Relaxed crystal structures

Ru3Rh3Sn2B (P-62m), relaxed in PBE:
{"group": "P-62m", "cell": {"a": 7.215, "c": 2.93}, "sites": [["Rh", "3f", 0.6218, 0, 0], ["B", "1a", 0, 0, 0], ["Sn", "2d", "1/3", "2/3", 0.5], ["Ru", "3g", 0.2247, 0, 0.5]]}
